Relaxed structures from a DFT study of B on C's site next to interstitial O in SiC (P63mc); 4H polytype

They can include metastable forms, forms that only their symmetry keeps from distorting, and reference structures, such as a clean host or a free molecule. Many lattices were held, and may come from another functional. Learned potentials proposed many of the starting structures, and made any amorphous part.

A supercell with the defect (1 B, 47 C, 1 O and 48 Si atoms, charge +1), relaxed in r2SCAN:
97
Lattice="9.2337 5.3311 0 -9.2337 5.3311 0 0 5.3311 10.0772" pbc="T T T"
Si -1.539 2.68 0
Si -6.158 5.338 0.001
Si -3.093 5.34 0.019
Si 0.015 5.34 0.02
Si 3.08 5.338 0.001
O -1.539 8.704 1.376
C -1.54 2.663 1.892
C 1.559 2.656 1.883
C -3.124 5.235 1.903
C 0.045 5.237 1.904
C -6.163 5.32 1.892
C 3.085 5.32 1.893
C 6.112 5.401 1.874
C -4.636 7.989 1.892
C 1.557 7.99 1.891
C 4.597 7.986 1.883
C 0.044 10.732 1.873
B -1.538 7.564 2.158
Si 0.025 1.822 2.521
Si -4.655 4.394 2.528
Si -1.538 4.421 2.536
Si 1.577 4.395 2.528
Si 4.62 4.436 2.53
Si -6.169 7.093 2.52
Si 3.092 7.092 2.52
Si 6.132 7.152 2.522
Si 1.537 9.767 2.529
Si -1.538 10.056 2.48
Si -3.265 6.949 2.628
Si 0.188 6.951 2.629
C -1.538 9.744 4.338
C -1.538 4.439 4.428
C 1.551 4.42 4.42
C -6.156 7.094 4.413
C 3.079 7.094 4.413
C 6.158 7.103 4.415
C -4.614 9.761 4.421
C 1.538 9.761 4.42
C 4.607 9.751 4.419
C 0 12.434 4.415
C -3.122 7.072 4.49
C 0.047 7.072 4.491
Si 3.079 5.322 5.043
Si -7.686 7.981 5.039
Si -1.538 7.964 5.021
Si 4.608 7.981 5.038
Si 7.695 7.992 5.041
Si -3.083 10.654 5.029
Si 0.006 10.653 5.028
Si 3.077 10.653 5.043
Si -3.093 5.304 5.06
Si 0.016 5.304 5.061
Si -4.638 7.992 5.07
Si 1.561 7.992 5.07
C 0.007 5.337 6.929
C -4.625 8.009 6.944
C -1.54 8.004 6.912
C 1.546 8.009 6.944
C 4.604 7.99 6.915
C -6.154 10.664 6.928
C -3.068 10.664 6.926
C -0.011 10.664 6.925
C 3.075 10.664 6.928
C 6.147 10.669 6.929
C -1.54 13.339 6.937
C 1.55 13.321 6.916
Si -1.541 6.225 7.545
Si 6.119 8.903 7.514
Si 0.033 14.234 7.514
Si 1.547 6.232 7.555
Si -6.159 8.893 7.564
Si -3.077 8.888 7.558
Si -0.003 8.888 7.558
Si 3.079 8.894 7.564
Si -4.618 11.552 7.555
Si -1.54 11.56 7.558
Si 1.538 11.552 7.555
Si 4.606 11.563 7.555
C -1.54 6.236 9.445
C 1.553 6.246 9.443
C 6.104 8.932 9.387
C 4.602 11.577 9.443
C 0.05 14.263 9.386
C -6.163 8.898 9.456
C -3.073 8.903 9.452
C -0.006 8.903 9.453
C 3.084 8.898 9.457
C -4.616 11.557 9.454
C -1.54 11.611 9.518
C 1.537 11.557 9.454
Si -1.539 13.464 9.789
Si 0.023 5.374 10.047
Si 6.133 10.705 10.048
Si -4.622 8.014 10.071
Si 1.545 8.014 10.071
Si 4.614 7.998 10.073
Si 1.542 13.329 10.073

A supercell with the defect (1 B, 47 C, 1 O and 48 Si atoms, charge +1), relaxed in HSE06:
97
Lattice="9.2337 5.3311 0 -9.2337 5.3311 0 0 5.3311 10.0772" pbc="T T T"
Si -1.539 2.681 0
Si -6.158 5.339 0
Si -3.093 5.34 0.02
Si 0.015 5.34 0.02
Si 3.08 5.339 0.001
O -1.539 8.704 1.375
C -1.54 2.663 1.893
C 1.559 2.656 1.883
C -3.125 5.235 1.904
C 0.045 5.237 1.905
C -6.163 5.32 1.893
C 3.085 5.32 1.893
C 6.111 5.401 1.874
C -4.638 7.989 1.892
C 1.559 7.99 1.891
C 4.597 7.985 1.883
C 0.045 10.733 1.873
B -1.539 7.568 2.153
Si 0.025 1.822 2.522
Si -4.655 4.394 2.528
Si -1.538 4.421 2.537
Si 1.577 4.395 2.528
Si 4.619 4.436 2.53
Si -6.17 7.093 2.52
Si 3.093 7.092 2.52
Si 6.132 7.152 2.522
Si 1.538 9.767 2.529
Si -1.538 10.058 2.48
Si -3.267 6.948 2.628
Si 0.19 6.95 2.63
C -1.538 9.742 4.338
C -1.538 4.438 4.429
C 1.55 4.42 4.42
C -6.155 7.093 4.413
C 3.079 7.093 4.413
C 6.158 7.102 4.416
C -4.614 9.76 4.421
C 1.538 9.76 4.42
C 4.607 9.751 4.42
C -0.001 12.434 4.416
C -3.122 7.072 4.489
C 0.047 7.072 4.491
Si 3.08 5.321 5.042
Si -7.686 7.98 5.038
Si -1.538 7.963 5.021
Si 4.608 7.98 5.038
Si 7.695 7.992 5.042
Si -3.082 10.653 5.029
Si 0.005 10.652 5.028
Si 3.077 10.653 5.042
Si -3.093 5.304 5.06
Si 0.016 5.303 5.061
Si -4.638 7.991 5.07
Si 1.561 7.991 5.07
C 0.007 5.338 6.93
C -4.625 8.009 6.944
C -1.54 8.004 6.912
C 1.546 8.009 6.945
C 4.604 7.99 6.915
C -6.154 10.664 6.928
C -3.068 10.664 6.926
C -0.012 10.664 6.926
C 3.075 10.664 6.928
C 6.147 10.669 6.929
C -1.54 13.339 6.94
C 1.55 13.321 6.916
Si -1.54 6.225 7.545
Si 6.119 8.903 7.513
Si 0.034 14.234 7.514
Si 1.547 6.232 7.555
Si -6.159 8.893 7.564
Si -3.077 8.888 7.558
Si -0.003 8.888 7.558
Si 3.079 8.894 7.564
Si -4.618 11.552 7.555
Si -1.54 11.559 7.559
Si 1.537 11.551 7.555
Si 4.606 11.563 7.555
C -1.54 6.236 9.445
C 1.553 6.247 9.444
C 6.102 8.932 9.387
C 4.601 11.578 9.443
C 0.052 14.264 9.386
C -6.163 8.899 9.456
C -3.073 8.904 9.452
C -0.006 8.904 9.453
C 3.083 8.899 9.457
C -4.616 11.558 9.454
C -1.54 11.611 9.52
C 1.537 11.557 9.454
Si -1.539 13.464 9.785
Si 0.023 5.375 10.047
Si 6.133 10.706 10.047
Si -4.622 8.015 10.07
Si 1.544 8.015 10.071
Si 4.612 7.998 10.073
Si 1.543 13.329 10.072

A supercell with the defect (1 B, 47 C, 1 O and 48 Si atoms, charge +1), relaxed in PBEsol:
97
Lattice="9.2337 5.3311 0 -9.2337 5.3311 0 0 5.3311 10.0772" pbc="T T T"
Si -1.539 2.679 0
Si -6.158 5.338 0.001
Si -3.092 5.338 0.019
Si 0.014 5.339 0.02
Si 3.08 5.338 0.001
O -1.541 8.71 1.37
C -1.54 2.662 1.893
C 1.559 2.656 1.881
C -3.124 5.232 1.902
C 0.043 5.235 1.903
C -6.162 5.321 1.892
C 3.084 5.32 1.893
C 6.108 5.402 1.875
C -4.639 7.992 1.89
C 1.561 7.993 1.889
C 4.596 7.985 1.882
C 0.048 10.733 1.874
B -1.538 7.566 2.152
Si 0.024 1.824 2.523
Si -4.657 4.393 2.529
Si -1.538 4.422 2.536
Si 1.578 4.395 2.529
Si 4.62 4.437 2.53
Si -6.169 7.093 2.519
Si 3.092 7.092 2.519
Si 6.132 7.154 2.523
Si 1.538 9.768 2.529
Si -1.538 10.061 2.489
Si -3.27 6.948 2.626
Si 0.194 6.952 2.628
C -1.538 9.743 4.343
C -1.538 4.439 4.428
C 1.55 4.42 4.419
C -6.154 7.093 4.412
C 3.078 7.093 4.411
C 6.159 7.102 4.417
C -4.614 9.761 4.421
C 1.538 9.761 4.42
C 4.607 9.751 4.419
C -0.001 12.434 4.417
C -3.121 7.074 4.49
C 0.046 7.074 4.492
Si 3.079 5.322 5.043
Si -7.686 7.98 5.038
Si -1.538 7.963 5.018
Si 4.608 7.98 5.037
Si 7.695 7.992 5.043
Si -3.082 10.653 5.031
Si 0.005 10.653 5.03
Si 3.077 10.654 5.042
Si -3.092 5.304 5.059
Si 0.016 5.303 5.06
Si -4.638 7.993 5.07
Si 1.563 7.993 5.071
C 0.006 5.339 6.93
C -4.624 8.009 6.945
C -1.54 8.003 6.911
C 1.546 8.01 6.945
C 4.602 7.989 6.914
C -6.155 10.664 6.928
C -3.068 10.664 6.927
C -0.011 10.664 6.927
C 3.075 10.664 6.928
C 6.147 10.67 6.929
C -1.54 13.339 6.942
C 1.552 13.32 6.915
Si -1.541 6.225 7.546
Si 6.117 8.903 7.512
Si 0.035 14.234 7.512
Si 1.547 6.232 7.555
Si -6.16 8.894 7.565
Si -3.076 8.887 7.558
Si -0.004 8.888 7.558
Si 3.08 8.894 7.565
Si -4.618 11.551 7.556
Si -1.54 11.558 7.561
Si 1.538 11.551 7.556
Si 4.606 11.564 7.555
C -1.54 6.234 9.446
C 1.553 6.247 9.443
C 6.099 8.932 9.386
C 4.601 11.577 9.443
C 0.055 14.263 9.386
C -6.162 8.899 9.456
C -3.073 8.903 9.452
C -0.007 8.903 9.453
C 3.083 8.899 9.457
C -4.616 11.557 9.454
C -1.54 11.607 9.519
C 1.537 11.557 9.454
Si -1.54 13.459 9.777
Si 0.023 5.373 10.048
Si 6.133 10.704 10.049
Si -4.621 8.014 10.07
Si 1.544 8.015 10.07
Si 4.612 7.998 10.073
Si 1.543 13.329 10.072

A supercell with the defect (1 B, 47 C, 1 O and 48 Si atoms, charge +1), relaxed in RPBE:
97
Lattice="9.2337 5.3311 0 -9.2337 5.3311 0 0 5.3311 10.0772" pbc="T T T"
Si -1.539 2.679 0
Si -6.158 5.339 0
Si -3.092 5.339 0.018
Si 0.014 5.339 0.019
Si 3.08 5.339 0.001
O -1.54 8.706 1.373
C -1.54 2.662 1.893
C 1.56 2.656 1.881
C -3.123 5.232 1.901
C 0.043 5.235 1.902
C -6.162 5.321 1.892
C 3.085 5.32 1.893
C 6.108 5.402 1.875
C -4.637 7.992 1.89
C 1.559 7.993 1.889
C 4.596 7.985 1.882
C 0.048 10.733 1.874
B -1.538 7.56 2.161
Si 0.025 1.824 2.523
Si -4.657 4.394 2.529
Si -1.538 4.422 2.536
Si 1.578 4.395 2.529
Si 4.619 4.437 2.531
Si -6.168 7.094 2.519
Si 3.091 7.092 2.519
Si 6.132 7.154 2.523
Si 1.538 9.768 2.53
Si -1.538 10.063 2.49
Si -3.27 6.947 2.628
Si 0.194 6.95 2.63
C -1.538 9.744 4.343
C -1.538 4.439 4.428
C 1.55 4.42 4.419
C -6.155 7.094 4.412
C 3.079 7.093 4.411
C 6.159 7.103 4.417
C -4.614 9.761 4.421
C 1.538 9.761 4.42
C 4.607 9.751 4.419
C -0.001 12.434 4.416
C -3.122 7.074 4.491
C 0.047 7.074 4.493
Si 3.079 5.322 5.043
Si -7.686 7.98 5.038
Si -1.538 7.964 5.018
Si 4.608 7.98 5.037
Si 7.695 7.993 5.042
Si -3.082 10.653 5.031
Si 0.005 10.653 5.03
Si 3.077 10.654 5.042
Si -3.092 5.304 5.059
Si 0.016 5.303 5.06
Si -4.639 7.993 5.07
Si 1.563 7.993 5.071
C 0.006 5.339 6.93
C -4.625 8.009 6.945
C -1.54 8.004 6.911
C 1.546 8.01 6.946
C 4.602 7.989 6.914
C -6.155 10.664 6.928
C -3.068 10.664 6.927
C -0.011 10.664 6.926
C 3.075 10.664 6.928
C 6.148 10.67 6.929
C -1.54 13.339 6.942
C 1.552 13.32 6.915
Si -1.541 6.226 7.546
Si 6.118 8.903 7.512
Si 0.035 14.234 7.512
Si 1.547 6.232 7.555
Si -6.16 8.894 7.565
Si -3.076 8.888 7.558
Si -0.004 8.888 7.558
Si 3.08 8.894 7.565
Si -4.618 11.551 7.556
Si -1.54 11.557 7.56
Si 1.537 11.551 7.556
Si 4.606 11.564 7.555
C -1.54 6.234 9.445
C 1.553 6.247 9.443
C 6.099 8.932 9.385
C 4.601 11.578 9.443
C 0.055 14.263 9.385
C -6.162 8.899 9.456
C -3.073 8.903 9.451
C -0.007 8.903 9.452
C 3.083 8.899 9.457
C -4.616 11.557 9.454
C -1.54 11.606 9.517
C 1.537 11.557 9.454
Si -1.539 13.457 9.774
Si 0.023 5.373 10.048
Si 6.133 10.704 10.048
Si -4.621 8.015 10.07
Si 1.544 8.015 10.07
Si 4.612 7.998 10.073
Si 1.543 13.329 10.072
